Relaxed point defects in NaGaGeSe4 (I-4)

Each is one defect in a periodic cell, named by the atoms that it adds and removes. Nearby atoms may have rearranged, and its site needn't be the most stable one. Unless it was free, the lattice is the bulk crystal's, which may come from another functional.

One interstitial Ge atom (Ga8Ge9Na8Se32, charge +1, atomic moments summing to 0.7 μB), relaxed in r2SCAN+rVV10:
57
Lattice="6.4684 6.4684 -9.0676 6.4684 6.4684 9.0676 6.4684 -6.4684 -9.0676" pbc="T T T"
Se 11.454 1.608 -14.774
Ga 12.77 -0.059 -13.646
Na 9.621 3.278 -13.225
Se 11.241 -1.513 -12.453
Ge 9.563 -0.171 -11.404
Se 8.41 4.648 -10.583
Se 10.965 1.523 -10.484
Se 14.9 4.947 -10.481
Se 8.234 -1.85 -10.387
Ga 9.653 3.09 -9.226
Ga 16.217 3.377 -9.233
Ga 9.515 -3.324 -9.026
Na 12.767 0.325 -8.601
Na 13.102 6.144 -8.582
Se 8.105 1.841 -7.9
Se 14.766 2.062 -7.829
Se 11.107 4.396 -7.819
Se 8.082 -4.622 -7.654
Ge 6.467 3.23 -6.89
Ge 12.939 3.228 -6.851
Ge 6.465 -3.235 -6.632
Se 5.212 1.486 -5.887
Se 7.723 4.972 -5.883
Se 11.334 7.85 -5.896
Se 11.778 1.435 -5.845
Se 14.101 5.019 -5.84
Se 7.946 -1.613 -5.704
Na 9.773 3.248 -5.071
Na 16.102 3.203 -5.065
Ga 6.635 0.056 -4.575
Ga 12.643 6.431 -4.53
Na 9.786 9.644 -4.182
Se 8.164 1.508 -3.383
Se 5.134 -1.306 -3.274
Se 11.552 -1.199 -3.275
Se 14.313 7.659 -3.265
Se 7.798 7.772 -3.275
Se 11.16 5.046 -3.234
Ge 3.359 -0.091 -2.332
Ge 9.842 0.164 -2.336
Ge 9.576 6.557 -2.336
Se 10.992 8.291 -1.526
Se 11.171 1.844 -1.321
Ge 6.463 3.24 -1.132
Se 4.435 1.289 -0.73
Se 8.504 5.18 -0.73
Na 12.815 6.49 -0.23
Ga 9.889 3.319 0.038
Se 7.95 2.078 0.794
Se 4.981 4.392 0.799
Se 11.294 11.086 1.172
Se 11.319 4.62 1.409
Ge 6.47 3.235 2.5
Se 8.086 5.072 3.185
Ga 6.766 6.494 4.538
Se 8.24 7.884 5.841
Na 6.581 6.443 8.853

Se in place of one Na atom (Ga8Ge8Na7Se33, charge +3), relaxed in r2SCAN+rVV10:
56
Lattice="6.4684 6.4684 -9.0676 6.4684 6.4684 9.0676 6.4684 -6.4684 -9.0676" pbc="T T T"
Se 11.497 1.456 -14.92
Ga 12.915 0.018 -13.621
Na 9.668 -3.223 -13.209
Se 11.455 -1.301 -12.261
Ge 9.746 0.014 -11.284
Se 8.406 -1.744 -10.382
Se 14.726 4.789 -10.444
Se 11.091 1.74 -10.326
Se 8.48 4.71 -10.324
Ga 16.188 3.334 -9.196
Ga 9.807 3.114 -8.875
Na 12.922 6.451 -8.865
Na 12.905 -0.013 -8.828
Se 7.885 -4.788 -8.1
Se 8.128 1.847 -7.775
Se 14.769 2.009 -7.78
Se 11.235 4.543 -7.6
Ge 6.317 -3.327 -6.856
Ge 6.568 3.348 -6.854
Ge 13.048 3.253 -6.731
Se 7.773 -1.713 -5.871
Se 11.674 1.485 -5.865
Se 5.101 1.746 -5.866
Se 7.85 5.035 -5.858
Se 14.336 4.917 -5.668
Se 11.556 7.945 -5.691
Ga 6.451 0.027 -4.766
Na 9.814 3.333 -4.762
Na 16.078 9.585 -4.572
Ga 12.932 6.429 -4.411
Na 9.739 9.688 -4.285
Se 4.835 -1.283 -3.501
Se 8.106 1.328 -3.539
Se 7.955 7.795 -3.243
Se 11.374 5.098 -3.145
Se 14.443 7.785 -3.116
Se 11.596 -1.254 -2.907
Ge 9.577 0.026 -2.283
Ge 9.633 6.449 -2.254
Ge 3.334 -0.012 -2.248
Se 10.989 8.208 -1.37
Se 4.653 1.686 -1.323
Se 10.906 1.762 -1.278
Se 8.279 4.744 -1.269
Se 12.904 -0.006 -0.816
Na 12.916 6.469 -0.232
Ga 3.197 3.132 -0.059
Ga 9.569 3.365 0.173
Se 11.469 11.268 0.942
Se 11.228 4.64 1.284
Se 8.161 1.896 1.417
Se 4.62 4.432 1.381
Ge 6.378 3.164 2.355
Se 7.765 4.903 3.254
Ga 6.485 6.448 4.509
Se 7.792 7.719 6.163

Se in place of one Na atom (Ga8Ge8Na7Se33, charge +2, atomic moments summing to 0.7 μB), loosely relaxed in r2SCAN+rVV10:
56
Lattice="6.4684 6.4684 -9.0676 6.4684 6.4684 9.0676 6.4684 -6.4684 -9.0676" pbc="T T T"
Se 11.543 1.573 -14.883
Ga 12.921 0.085 -13.609
Na 9.545 -3.286 -12.981
Se 11.437 -1.286 -12.322
Ge 9.761 0.007 -11.275
Se 14.684 4.795 -10.391
Se 8.421 -1.714 -10.327
Se 11.105 1.708 -10.289
Se 8.44 4.597 -10.315
Ga 16.157 3.276 -9.286
Ga 9.823 3.122 -8.862
Na 12.911 6.544 -8.921
Se 8.061 -4.595 -7.807
Se 14.796 1.978 -7.804
Se 8.182 1.87 -7.653
Se 11.303 4.561 -7.659
Ge 6.393 -3.199 -6.8
Ge 13.083 3.248 -6.756
Ge 6.585 3.369 -6.78
Se 11.703 1.509 -5.891
Se 7.707 -1.469 -5.82
Se 5.043 1.852 -5.808
Se 7.858 5.092 -5.849
Se 11.669 7.891 -5.812
Se 14.417 4.865 -5.669
Na 9.741 3.249 -4.761
Ga 6.368 0.17 -4.641
Ga 12.999 6.397 -4.464
Na 16.099 9.606 -4.489
Se 11.203 -1.398 -3.414
Se 4.779 -1.217 -3.437
Se 7.962 1.431 -3.318
Se 11.393 5.073 -3.254
Se 8.012 7.817 -3.24
Se 14.451 7.767 -3.118
Ge 9.535 -0.038 -2.377
Ge 9.704 6.44 -2.302
Ge 3.195 -0.013 -2.196
Se 11.057 8.193 -1.401
Se 10.957 1.554 -1.263
Se 4.53 1.691 -1.274
Se 8.362 4.732 -1.312
Na 12.986 6.535 -0.141
Ga 3.209 3.21 0.07
Ga 9.676 3.281 0.07
Na 6.538 6.451 0.176
Se 11.437 11.208 0.953
Se 11.269 4.63 1.188
Se 8.223 1.901 1.364
Se 4.756 4.502 1.371
Ge 6.481 3.187 2.336
Se 7.816 4.908 3.304
Na 3.137 3.105 4.245
Ga 6.409 6.396 4.521
Se 7.67 7.635 6.212
Se 6.317 6.145 8.412

Se in place of one Ga atom (Ga7Ge8Na8Se33, charge +3), loosely relaxed in r2SCAN+rVV10:
56
Lattice="6.4684 6.4684 -9.0676 6.4684 6.4684 9.0676 6.4684 -6.4684 -9.0676" pbc="T T T"
Se 11.714 1.493 -14.939
Se 10.827 -1.423 -12.158
Ge 9.645 0.335 -11.118
Se 8.808 -1.95 -10.7
Se 8.577 4.711 -10.445
Se 14.625 4.891 -10.446
Se 11.241 1.673 -10.115
Ga 15.997 3.52 -9.069
Ga 9.855 3.329 -8.99
Na 12.927 6.47 -8.784
Na 12.926 -0.002 -8.312
Se 8.08 -4.734 -8.06
Se 8.221 2.009 -7.808
Se 14.641 2.14 -7.678
Se 11.155 4.687 -7.523
Ge 6.581 -3.26 -6.99
Ge 6.38 3.253 -6.991
Ge 12.902 3.366 -6.615
Se 7.865 -1.46 -6.182
Se 5.092 1.445 -6.196
Se 7.746 4.953 -5.885
Se 11.622 1.549 -5.772
Se 14.256 5.013 -5.582
Se 11.589 7.938 -5.571
Na 9.783 -2.989 -4.842
Ga 6.471 -0.009 -4.824
Na 16.074 9.619 -4.572
Ga 12.932 0.01 -4.465
Na 9.824 3.321 -4.462
Se 6.497 6.454 -4.534
Ga 12.932 6.479 -4.239
Se 4.979 -1.386 -3.56
Se 7.953 1.375 -3.556
Se 11.338 -1.281 -3.195
Se 8.545 7.837 -3.127
Se 14.277 7.983 -2.879
Se 11.627 4.986 -2.824
Ge 3.402 -0.065 -2.4
Ge 9.536 0.071 -2.384
Ge 9.759 6.143 -2.023
Se 10.594 8.419 -1.623
Se 4.784 1.587 -1.398
Se 10.82 1.775 -1.37
Se 8.161 4.796 -1.034
Na 12.922 -0.006 -0.729
Ga 3.41 2.943 -0.012
Na 12.873 6.509 0.004
Ga 9.546 3.144 0.1
Se 11.319 11.195 1.043
Se 11.175 4.444 1.312
Se 4.745 4.326 1.39
Se 8.235 1.782 1.555
Ge 6.484 3.106 2.456
Se 7.758 4.932 3.287
Na 9.61 9.463 4.142
Se 8.081 7.763 5.846

Se in place of one Ga atom (Ga7Ge8Na8Se33, charge +1), relaxed in r2SCAN+rVV10:
56
Lattice="6.4684 6.4684 -9.0676 6.4684 6.4684 9.0676 6.4684 -6.4684 -9.0676" pbc="T T T"
Se 11.74 1.514 -14.495
Se 10.911 -1.563 -12.474
Ge 9.516 -0.112 -11.254
Se 8.421 4.641 -10.494
Se 14.953 4.744 -10.403
Se 11.018 1.443 -10.237
Se 8.111 -1.661 -10.14
Ga 9.528 -3.285 -9.095
Ga 9.8 3.218 -9.127
Na 12.928 0 -8.56
Na 6.441 -0.004 -8.356
Se 11.33 4.638 -7.963
Se 8.08 -4.74 -7.809
Se 14.744 2.025 -7.794
Se 8.312 2.162 -7.51
Ge 12.99 3.347 -6.88
Ge 6.535 -3.349 -6.725
Ge 6.409 3.342 -6.726
Se 11.659 1.58 -5.957
Se 7.783 -1.488 -5.944
Se 5.143 1.496 -5.93
Se 14.28 5.021 -5.843
Se 11.597 7.914 -5.847
Se 7.687 4.964 -5.458
Na 9.944 -2.97 -4.998
Ga 6.465 0 -4.565
Na 9.804 3.171 -4.475
Ga 12.94 6.47 -4.491
Se 6.493 6.467 -3.949
Se 8.514 8.042 -3.433
Se 4.969 -1.341 -3.279
Se 11.426 -1.286 -3.303
Se 7.966 1.338 -3.282
Se 11.442 5.122 -3.2
Se 14.431 7.818 -3.195
Ge 3.228 -0.032 -2.327
Ge 9.709 0.032 -2.331
Ge 9.896 6.59 -2.193
Se 10.983 1.837 -1.442
Se 4.448 1.738 -1.349
Se 8.39 5.041 -1.173
Se 11.289 8.146 -1.075
Na 12.925 -0.004 -0.49
Na 6.445 -0.013 -0.431
Ga 9.602 3.249 -0.068
Ga 9.871 9.761 -0.017
Se 8.049 1.824 1.059
Se 4.652 4.44 1.277
Se 11.32 11.206 1.276
Se 11.06 4.274 1.6
Ge 6.416 3.116 2.174
Se 7.74 4.881 3.108
Na 9.476 9.463 4.113
Ga 6.466 6.464 4.412
Na 9.595 3.294 4.598
Se 7.976 7.745 5.761

Se in place of one Ga atom (Ga7Ge8Na8Se33, charge +2, atomic moments summing to 0.7 μB), loosely relaxed in r2SCAN+rVV10:
56
Lattice="6.4684 6.4684 -9.0676 6.4684 6.4684 9.0676 6.4684 -6.4684 -9.0676" pbc="T T T"
Se 11.704 1.6 -14.678
Se 11.156 -1.464 -12.183
Ge 9.578 0.041 -11.147
Se 14.903 4.641 -10.523
Se 8.483 4.714 -10.482
Se 8.218 -1.651 -10.204
Se 11.086 1.578 -10.173
Ga 9.605 -3.276 -9.095
Ga 9.862 3.347 -9.076
Na 6.449 -0.008 -8.474
Na 12.928 -0.004 -8.527
Se 8.095 -4.743 -7.902
Se 11.395 4.735 -7.888
Se 14.743 2.033 -7.731
Se 8.352 2.191 -7.541
Ge 6.574 -3.303 -6.863
Ge 6.367 3.298 -6.865
Ge 13.008 3.371 -6.814
Se 7.818 -1.472 -6.031
Se 5.108 1.48 -6.024
Se 11.647 1.593 -5.962
Se 14.305 5 -5.704
Se 11.572 7.934 -5.704
Se 7.726 4.861 -5.631
Na 9.774 -3.086 -4.792
Ga 6.464 0.003 -4.666
Ga 12.933 0 -4.684
Na 9.816 3.142 -4.431
Ga 12.943 6.471 -4.404
Se 6.489 6.463 -4.217
Se 4.969 -1.301 -3.339
Se 11.434 -1.31 -3.345
Se 7.959 1.302 -3.335
Se 11.427 5.087 -3.148
Se 8.256 7.942 -3.132
Se 14.453 7.86 -3.149
Ge 3.245 0.033 -2.385
Ge 9.685 -0.034 -2.387
Ge 9.836 6.443 -2.082
Se 4.497 1.832 -1.465
Se 10.918 1.757 -1.421
Se 8.325 4.907 -1.109
Se 11.188 8.135 -1.132
Na 6.451 -0.011 -0.581
Na 12.928 -0.005 -0.563
Ga 9.539 3.123 -0.016
Ga 9.797 9.753 -0.017
Se 7.99 1.733 1.148
Se 11.306 11.214 1.184
Se 4.649 4.431 1.348
Se 11.029 4.249 1.564
Ge 6.395 3.095 2.249
Se 7.751 4.876 3.102
Na 9.631 9.562 4.311
Na 9.591 3.325 4.615
Se 7.96 7.775 5.728

Se in place of one Ge atom (Ga8Ge7Na8Se33, charge +2), loosely relaxed in r2SCAN+rVV10:
56
Lattice="6.4684 6.4684 -9.0676 6.4684 6.4684 9.0676 6.4684 -6.4684 -9.0676" pbc="T T T"
Se 11.596 1.636 -14.61
Na 9.721 3.302 -13.055
Se 11.223 -1.477 -12.519
Ge 9.61 -0.077 -11.472
Se 10.932 1.684 -10.574
Se 8.198 4.61 -10.601
Se 14.952 4.763 -10.519
Se 8.326 -1.759 -10.388
Na 12.88 0.214 -9.225
Ga 9.642 3.228 -9.233
Ga 9.733 -2.982 -8.964
Na 6.59 6.455 -9.035
Se 11.25 4.547 -8.024
Se 14.728 1.952 -7.889
Se 8.209 1.903 -7.837
Se 8.313 -4.525 -7.743
Ge 12.945 3.252 -6.994
Ge 6.503 3.243 -6.882
Se 6.474 -3.163 -6.58
Se 11.727 1.437 -6.068
Se 14.133 5.023 -5.979
Se 5.206 1.481 -5.939
Se 7.804 5.008 -5.943
Se 11.443 8.123 -5.711
Se 7.874 -1.603 -5.468
Na 9.756 3.167 -5.06
Na 16.091 3.221 -5.12
Ga 12.754 6.427 -4.618
Ga 6.517 0.157 -4.457
Ga 6.448 6.329 -4.493
Na 9.648 9.583 -3.918
Se 11.478 -1.221 -3.388
Se 8.145 1.487 -3.297
Se 11.291 4.989 -3.328
Se 14.347 7.686 -3.335
Se 5.021 -1.07 -3.01
Se 7.858 7.514 -2.922
Ge 9.805 0.054 -2.352
Ge 3.043 -0.005 -2.208
Ge 9.867 6.466 -2.197
Se 11.194 8.293 -1.491
Se 11.11 1.714 -1.257
Na 6.502 -0.028 -0.43
Se 8.965 5.276 -0.289
Se 3.874 1.124 -0.246
Ga 9.801 9.722 -0.116
Na 12.928 6.486 -0.047
Ga 9.672 2.898 0.161
Se 4.941 4.679 1.241
Se 10.917 4.681 1.195
Se 11.264 11.05 1.233
Se 7.99 1.725 1.305
Ge 6.451 3.219 2.365
Se 7.911 4.801 3.353
Ga 6.611 6.521 4.422
Se 8.077 7.94 5.73

Se in place of one Ge atom (Ga8Ge7Na8Se33, charge +1, atomic moments summing to 0.6 μB), loosely relaxed in r2SCAN+rVV10:
56
Lattice="6.4684 6.4684 -9.0676 6.4684 6.4684 9.0676 6.4684 -6.4684 -9.0676" pbc="T T T"
Se 11.4 1.293 -14.768
Na 9.787 3.209 -13.155
Na 16.037 3.237 -13.15
Se 11.247 -1.62 -12.279
Ge 9.576 -0.141 -11.408
Se 8.262 4.632 -10.662
Se 10.918 1.641 -10.56
Se 14.959 4.797 -10.539
Se 8.228 -1.706 -10.245
Na 12.917 0.046 -9.396
Ga 9.664 3.246 -9.261
Ga 9.616 -3.037 -8.876
Na 6.719 6.454 -8.918
Se 11.285 4.579 -8.09
Se 14.693 1.928 -7.973
Se 8.205 1.929 -7.87
Se 8.125 -4.409 -7.494
Ge 12.948 3.251 -7.055
Ge 6.489 3.258 -6.91
Se 6.456 -3.198 -6.223
Se 11.729 1.466 -6.079
Se 14.136 4.999 -6.002
Se 5.227 1.531 -5.899
Se 7.747 4.971 -5.872
Se 8.019 -1.259 -5.712
Se 11.464 8.119 -5.718
Na 9.725 3.141 -5.059
Na 16.126 3.273 -5.098
Ga 12.754 6.401 -4.636
Ga 6.619 0.228 -4.451
Ga 6.313 6.251 -4.434
Se 11.461 -1.171 -3.412
Se 11.265 4.975 -3.37
Se 14.374 7.635 -3.363
Se 8.125 1.599 -3.152
Se 5.048 -1.076 -3.116
Se 7.849 7.539 -3.038
Ge 3.099 0.038 -2.258
Ge 9.825 0.112 -2.321
Ge 9.814 6.425 -2.222
Se 11.154 8.276 -1.561
Se 11.172 1.674 -1.157
Na 6.505 0.116 -0.589
Se 3.897 1.18 -0.326
Se 9.011 5.253 -0.305
Ga 9.79 9.706 -0.169
Ga 9.752 2.979 0.205
Na 12.777 6.5 0.156
Se 4.889 4.658 1.237
Se 11.26 11.056 1.17
Se 8.017 1.759 1.265
Se 11.207 4.45 1.494
Ge 6.448 3.218 2.325
Se 7.905 4.793 3.336
Ga 6.618 6.534 4.393
Se 8.099 7.953 5.676

Na in place of one Se atom (Ga8Ge8Na9Se31, charge +1), relaxed in r2SCAN+rVV10:
56
Lattice="6.4684 6.4684 -9.0676 6.4684 6.4684 9.0676 6.4684 -6.4684 -9.0676" pbc="T T T"
Se 12.128 1.368 -15.517
Na 16.133 3.5 -12.917
Se 11.378 -1.373 -12.527
Ge 9.802 0.016 -11.446
Se 8.321 -1.661 -10.572
Se 8.13 4.541 -10.493
Se 11.147 1.623 -10.364
Se 14.868 4.885 -10.255
Ga 9.67 3.161 -9.227
Ga 16.177 3.305 -9.009
Ga 9.109 -3.045 -8.792
Na 12.841 -0.025 -8.678
Se 11.301 4.601 -8.131
Se 8.191 1.72 -7.98
Se 14.63 2 -7.729
Se 10.901 -1.87 -7.636
Ge 6.91 -3.103 -7.222
Ge 6.538 2.992 -6.886
Ge 12.884 3.368 -6.87
Na 9.613 6.516 -6.562
Se 5.114 1.386 -5.907
Se 14.174 5.115 -5.938
Se 11.528 1.707 -5.838
Se 7.855 -1.593 -5.611
Se 7.854 4.47 -5.585
Se 11.576 8.324 -5.421
Na 16.152 3.299 -4.997
Ga 6.491 6.299 -4.782
Ga 12.937 0.194 -4.6
Ga 6.399 -0.065 -4.507
Ga 12.995 6.614 -4.499
Na 9.89 3.155 -3.959
Se 8.191 7.645 -3.751
Se 14.724 7.903 -3.464
Se 7.892 1.343 -3.198
Se 4.827 -1.233 -3.072
Se 11.516 -1.078 -3.12
Se 11.525 5.269 -3.125
Ge 9.695 6.548 -2.297
Ge 2.935 -0.082 -2.162
Ge 9.684 0.126 -2.201
Se 10.965 8.338 -1.386
Se 10.953 1.887 -1.24
Se 8.325 4.953 -1.226
Na 6.309 0.351 -0.702
Na 12.785 6.456 -0.294
Se 3.548 1.21 -0.184
Na 12.872 0.038 -0.098
Ga 9.642 3.412 0.087
Se 7.939 2.023 1.164
Se 11.363 10.963 1.326
Se 11.302 4.599 1.398
Ge 6.293 3.354 2.257
Se 7.699 5.073 3.11
Na 10.034 3.231 3.921
Se 8.064 7.947 5.755

Na in place of one Se atom (Ga8Ge8Na9Se31, charge -1), loosely relaxed in r2SCAN+rVV10:
56
Lattice="6.4684 6.4684 -9.0676 6.4684 6.4684 9.0676 6.4684 -6.4684 -9.0676" pbc="T T T"
Se 12.024 1.355 -15.504
Ga 12.965 0.078 -13.742
Se 11.425 -1.143 -12.381
Ge 9.746 0.078 -11.244
Se 8.465 -1.645 -10.28
Se 11.155 1.722 -10.221
Se 14.79 4.772 -10.192
Se 8.493 4.986 -9.982
Ga 9.8 3.236 -8.97
Ga 16.208 3.29 -8.948
Na 12.886 0.027 -8.563
Se 8.188 1.87 -7.826
Se 11.398 4.622 -7.77
Ge 6.446 -3.053 -7.687
Se 14.696 1.977 -7.609
Na 9.276 6.744 -6.893
Ge 6.504 3.19 -6.817
Ge 13.017 3.318 -6.619
Se 7.624 -1.463 -6.199
Se 5.06 1.606 -5.821
Se 11.57 1.62 -5.758
Se 14.366 4.937 -5.562
Se 11.661 8.041 -5.608
Se 7.823 4.669 -5.518
Na 9.722 -2.85 -5.029
Ga 6.311 -0.157 -4.716
Ga 12.807 -0.015 -4.477
Ga 13.065 6.55 -4.331
Na 3.267 3.193 -4.063
Na 9.768 3.128 -4.013
Se 8.229 7.913 -3.672
Se 4.715 -1.518 -3.499
Se 7.816 1.16 -3.318
Se 14.647 7.995 -3.259
Se 11.288 -1.352 -3.174
Se 11.453 5.245 -3.093
Ge 3.274 -0.045 -2.334
Ge 9.551 -0.023 -2.25
Ge 9.655 6.605 -2.298
Se 4.544 1.77 -1.571
Se 10.768 1.857 -1.394
Se 8.143 4.985 -1.412
Se 10.988 8.225 -1.219
Na 6.4 0.141 -0.257
Na 12.883 0.382 -0.182
Ga 9.458 3.468 -0.056
Na 12.829 6.403 0.035
Ga 2.92 2.76 0.238
Se 8.065 1.947 1.223
Se 4.688 4.405 1.197
Se 11.408 11.095 1.194
Se 10.786 4.775 1.383
Ge 6.383 3.254 2.27
Se 7.69 4.916 3.338
Na 9.873 2.942 3.7
Se 7.869 7.708 5.928

Na in place of one Se atom (Ga8Ge8Na9Se31, charge +2, atomic moments summing to 0.6 μB), loosely relaxed in r2SCAN+rVV10:
56
Lattice="6.4684 6.4684 -9.0676 6.4684 6.4684 9.0676 6.4684 -6.4684 -9.0676" pbc="T T T"
Se 11.704 1.258 -15.219
Na 16.002 3.531 -12.784
Se 11.327 -1.461 -12.442
Ge 9.754 0.047 -11.486
Se 8.373 -1.69 -10.542
Se 8.209 4.622 -10.467
Se 11.143 1.632 -10.44
Se 14.905 4.861 -10.263
Ga 9.696 3.146 -9.235
Ga 16.195 3.282 -9.002
Na 12.973 0.098 -8.778
Se 11.31 4.587 -8.137
Se 8.222 1.697 -7.997
Se 11.097 -1.764 -7.752
Se 14.667 2.036 -7.643
Ge 6.357 -3.23 -6.974
Ge 6.575 2.997 -6.934
Ge 12.891 3.402 -6.833
Na 9.734 6.557 -6.568
Se 5.177 1.397 -5.91
Se 14.149 5.19 -5.937
Se 11.541 1.738 -5.809
Se 7.759 -1.752 -5.721
Se 7.849 4.554 -5.69
Se 11.54 8.435 -5.379
Na 16.149 3.324 -5.115
Ga 6.446 6.234 -4.678
Ga 6.457 -0.093 -4.558
Ga 12.939 0.226 -4.57
Ga 12.931 6.658 -4.491
Na 9.82 3.21 -4.007
Se 8.23 7.587 -3.826
Se 14.631 7.935 -3.394
Se 7.918 1.308 -3.229
Se 4.891 -1.265 -3.106
Se 11.516 -1.081 -3.129
Se 11.554 5.233 -3.112
Ge 3.016 -0.068 -2.264
Ge 9.691 6.487 -2.316
Ge 9.714 0.13 -2.192
Se 8.255 4.894 -1.323
Se 10.947 8.24 -1.333
Se 10.922 1.915 -1.201
Na 6.37 0.249 -0.713
Ga 3.554 3.552 -0.391
Se 3.703 1.232 -0.292
Na 12.863 0.071 -0.109
Na 12.745 6.34 -0.103
Ga 9.494 3.373 0.089
Se 7.869 1.965 1.182
Se 11.394 10.956 1.281
Se 10.975 4.642 1.517
Ge 6.37 3.382 2.314
Se 7.741 5.091 3.201
Na 9.896 3.294 4.19
Se 8.107 7.975 5.732

Na in place of one Ge atom (Ga8Ge7Na9Se32, charge -3), relaxed in r2SCAN+rVV10:
56
Lattice="6.4684 6.4684 -9.0676 6.4684 6.4684 9.0676 6.4684 -6.4684 -9.0676" pbc="T T T"
Na 12.989 0.182 -17.553
Se 11.464 1.059 -15.057
Ga 12.871 -0.015 -13.616
Na 9.784 -3.139 -13.219
Se 11.552 -1.268 -11.985
Ge 9.738 0.068 -11.226
Se 8.36 -1.59 -10.223
Se 11.028 1.794 -10.217
Se 14.845 4.674 -10.223
Se 8.315 4.953 -10.23
Ga 9.688 3.399 -9.035
Na 6.41 -0.183 -8.481
Se 8.155 1.992 -7.855
Se 14.542 1.798 -7.8
Se 11.324 4.673 -7.792
Na 6.464 -3.236 -6.83
Ge 6.468 3.236 -6.756
Ge 12.937 3.237 -6.787
Se 7.932 -1.064 -5.992
Se 11.495 1.628 -5.783
Se 14.378 4.848 -5.784
Se 5.112 1.647 -5.668
Se 7.826 4.826 -5.67
Se 11.695 8.005 -5.738
Na 9.51 -3.178 -5.163
Ga 6.531 0.014 -4.548
Ga 12.765 -0.017 -4.545
Ga 13.109 6.491 -4.542
Na 9.617 3.141 -4.151
Se 11.206 -1.401 -3.372
Se 4.819 -1.344 -3.397
Se 11.503 5.157 -3.35
Se 8.111 7.813 -3.397
Se 14.667 7.873 -3.363
Se 7.852 1.266 -2.919
Ge 3.176 0.029 -2.365
Ge 9.759 6.445 -2.367
Ge 9.668 -0.068 -2.161
Se 4.516 1.851 -1.626
Se 8.417 4.621 -1.632
Se 11.038 1.593 -1.151
Se 11.087 7.988 -1.159
Na 6.371 0.091 -0.354
Na 6.559 6.367 -0.347
Ga 3.25 3.164 0.001
Ga 9.678 3.308 -0.001
Ga 9.716 9.542 0.034
Se 8.061 1.891 1.144
Se 4.864 4.58 1.155
Se 11.241 10.948 1.222
Se 2.164 1.751 1.425
Se 10.765 4.717 1.428
Ge 6.466 3.235 2.241
Se 7.708 4.936 3.323
Na 9.887 3.175 3.907
Se 7.898 7.784 5.722

Na in place of one Ge atom (Ga8Ge7Na9Se32, charge -2, atomic moments summing to 0.6 μB), relaxed in r2SCAN+rVV10:
56
Lattice="6.4684 6.4684 -9.0676 6.4684 6.4684 9.0676 6.4684 -6.4684 -9.0676" pbc="T T T"
Na 13.011 0.156 -17.612
Se 11.481 1.042 -15.111
Ga 12.9 -0.014 -13.615
Na 9.758 -3.153 -13.212
Se 11.535 -1.264 -12.029
Ge 9.733 0.069 -11.225
Se 8.351 -1.605 -10.242
Se 11.028 1.788 -10.222
Se 14.845 4.681 -10.226
Se 8.324 4.925 -10.24
Ga 9.699 3.388 -9.021
Na 6.387 -0.157 -8.544
Se 14.544 1.802 -7.793
Se 8.151 1.984 -7.836
Se 11.325 4.669 -7.788
Na 6.465 -3.236 -6.84
Ge 12.938 3.237 -6.779
Ge 6.468 3.236 -6.739
Se 7.918 -1.045 -6.049
Se 11.496 1.626 -5.781
Se 14.377 4.85 -5.78
Se 5.096 1.644 -5.669
Se 7.84 4.83 -5.672
Se 11.689 8.008 -5.744
Na 9.545 -3.143 -5.12
Ga 12.771 -0.016 -4.554
Ga 13.103 6.49 -4.55
Ga 6.504 0.014 -4.55
Na 9.64 3.153 -4.145
Se 4.835 -1.363 -3.388
Se 11.22 -1.396 -3.36
Se 8.097 7.834 -3.385
Se 14.652 7.867 -3.351
Se 11.5 5.168 -3.339
Se 7.868 1.261 -2.961
Ge 3.176 0.014 -2.366
Ge 9.759 6.458 -2.367
Ge 9.673 -0.069 -2.16
Se 4.508 1.828 -1.584
Se 8.422 4.644 -1.59
Se 11.047 1.608 -1.169
Se 11.079 8.016 -1.17
Na 6.376 0.078 -0.35
Na 6.552 6.384 -0.341
Ga 3.253 3.193 -0.001
Ga 9.674 3.28 -0.003
Ga 9.705 9.552 0.047
Se 8.061 1.882 1.148
Se 4.864 4.588 1.158
Se 11.245 10.955 1.24
Se 2.161 1.769 1.453
Se 10.768 4.697 1.457
Ge 6.466 3.235 2.241
Se 7.713 4.933 3.317
Na 9.852 3.141 3.95
Se 7.898 7.771 5.736

Ga in place of one Se atom (Ga9Ge8Na8Se31, charge -1), relaxed in r2SCAN+rVV10:
56
Lattice="6.4684 6.4684 -9.0676 6.4684 6.4684 9.0676 6.4684 -6.4684 -9.0676" pbc="T T T"
Na 12.649 0.106 -17.436
Se 11.607 1.424 -14.961
Ga 12.861 -0.026 -13.601
Na 16.137 3.304 -13.236
Se 11.305 -1.207 -12.218
Ge 9.527 0.139 -11.322
Se 10.849 1.952 -10.474
Se 14.921 4.666 -10.31
Se 8.387 -1.58 -10.18
Se 8.486 5.48 -9.869
Na 12.895 0.108 -9.694
Ga 9.668 3.502 -9.07
Na 6.408 -0.155 -8.663
Se 8.144 2.014 -7.97
Se 14.473 1.779 -7.803
Se 11.337 4.684 -7.82
Ge 6.559 -3.479 -7.22
Ge 12.905 3.25 -6.777
Ge 6.47 3.115 -6.737
Se 7.825 -1.787 -5.92
Se 5.232 1.303 -5.842
Se 11.519 1.609 -5.761
Se 14.247 4.936 -5.771
Se 11.474 8.184 -5.848
Se 7.756 4.796 -5.685
Na 3.443 3.283 -4.693
Ga 12.868 6.575 -4.654
Ga 6.55 -0.292 -4.573
Ga 12.938 0.073 -4.556
Na 9.636 3.191 -4.232
Se 11.412 5.172 -3.365
Se 14.397 7.94 -3.423
Se 8.042 1.099 -3.25
Se 4.837 -1.378 -3.234
Se 11.564 -1.343 -3.176
Se 7.982 7.726 -3.22
Ge 3.336 0.265 -2.368
Ge 9.7 6.376 -2.274
Ge 9.812 -0.101 -2.202
Se 4.731 2.031 -1.716
Se 8.379 4.61 -1.406
Se 11.057 1.642 -1.17
Se 11.024 8.008 -1.162
Na 6.413 0.081 -0.463
Ga 3.318 3.157 0.016
Ga 9.648 3.182 0.069
Ga 9.654 9.527 0.093
Se 4.918 4.735 1.028
Se 8.007 1.859 1.229
Se 11.06 4.458 1.476
Se 11.108 10.851 1.487
Ga 2.384 1.372 1.593
Ge 6.422 3.369 2.172
Se 7.786 4.952 3.295
Na 9.787 3.22 4.27
Se 8.056 7.942 5.64
